Relaxed structures: I4/mmm Pa(101) on Fm-3m CrN(100)

7 cells of Pa(101) on 4 of CrN(100), with [13-1] along [01-3]; the film is strained by +3.3% and −3.4% in the plane and −0.1% along its normal. The learned potential PET-MAD placed the film on the substrate, for up to three pairs of terminations. DFT then relaxed up to 6 Å on each side of the interface, with the rest of the substrate held and the rest of the film rigid, and the same atoms of each slab alone.

The strained slab of I4/mmm Pa(101) alone (Pa35), relaxed in r2SCAN+rVV10:
35
Lattice="2.9853 5.7655 0 -8.9559 5.7655 0 0 0 24" pbc="T T F"
Pa -2.055 1.562 7.411
Pa 0.931 3.995 7.42
Pa -1.898 4.889 7.399
Pa -5.012 5.717 7.395
Pa -7.853 6.503 7.406
Pa -2.055 8.095 7.421
Pa -4.995 8.959 7.424
Pa -0.27 2.452 9.739
Pa -3.264 3.317 9.74
Pa -6.23 10.719 9.746
Pa -6.232 4.109 9.751
Pa -0.252 5.772 9.765
Pa -3.248 6.569 9.765
Pa -6.234 7.42 9.777
Pa 1.56 3.186 12.225
Pa -1.426 4.01 12.225
Pa -4.411 4.833 12.225
Pa -7.396 5.657 12.225
Pa 1.56 6.481 12.225
Pa -1.426 7.304 12.225
Pa -4.411 8.128 12.225
Pa 0.61 1.811 14.738
Pa -2.375 2.635 14.738
Pa -5.361 3.458 14.738
Pa 0.61 5.105 14.738
Pa -2.375 5.929 14.738
Pa -5.361 6.753 14.738
Pa -5.361 10.047 14.738
Pa -1.086 3.495 17.117
Pa -4.071 4.319 17.117
Pa -7.057 5.143 17.117
Pa 1.899 5.966 17.117
Pa -1.086 6.79 17.117
Pa -4.071 7.614 17.117
Pa -7.057 8.437 17.117
